Relaxed crystal structures

Ag2MgGeS4 (Pc), relaxed in r2SCAN+rVV10:
{"group": "Pn", "cell": {"a": 7.964, "b": 6.777, "c": 6.55, "beta": 89.81}, "sites": [["Mg", "2a", 0.25, 0.3193, 0], ["Ag", "2a", 0.7439, 0.3234, 0.0132], ["Ag", "2a", -0.009, 0.8474, -0.0012], ["Ge", "2a", 0.4958, 0.8212, -0.0027], ["S", "2a", 0.2246, 0.3241, 0.3736], ["S", "2a", 0.7645, 0.3341, 0.3942], ["S", "2a", 0.9924, 0.8694, 0.3855], ["S", "2a", 0.5015, 0.8114, 0.336]]}

K4GeSe4 (P-421c), relaxed in r2SCAN+rVV10:
{"group": "P-42_1c", "cell": {"a": 8.633, "c": 7.878}, "sites": [["K", "8e", 0.4217, 0.1996, 0.967], ["Ge", "2a", 0, 0, 0], ["Se", "8e", 0.0862, 0.2116, 0.1681]]}

K4GeSe4 (P21), relaxed in r2SCAN+rVV10:
{"group": "P2_1", "cell": {"a": 8.508, "b": 8.642, "c": 7.785, "beta": 99.91}, "sites": [["K", "2a", 0.1346, 0.2, 0.7546], ["K", "2a", 0.2973, 0.7997, 0.6577], ["K", "2a", 0.9081, 0.6181, 0.7468], ["K", "2a", 0.4985, 0.4537, 0.7824], ["Ge", "2a", 0.6995, 0.0371, 0.7406], ["Se", "2a", 0.8171, 0.2425, 0.9234], ["Se", "2a", 0.6504, 0.8185, 0.9021], ["Se", "2a", 0.8769, 0.9711, 0.5394], ["Se", "2a", 0.4574, 0.1275, 0.5772]]}
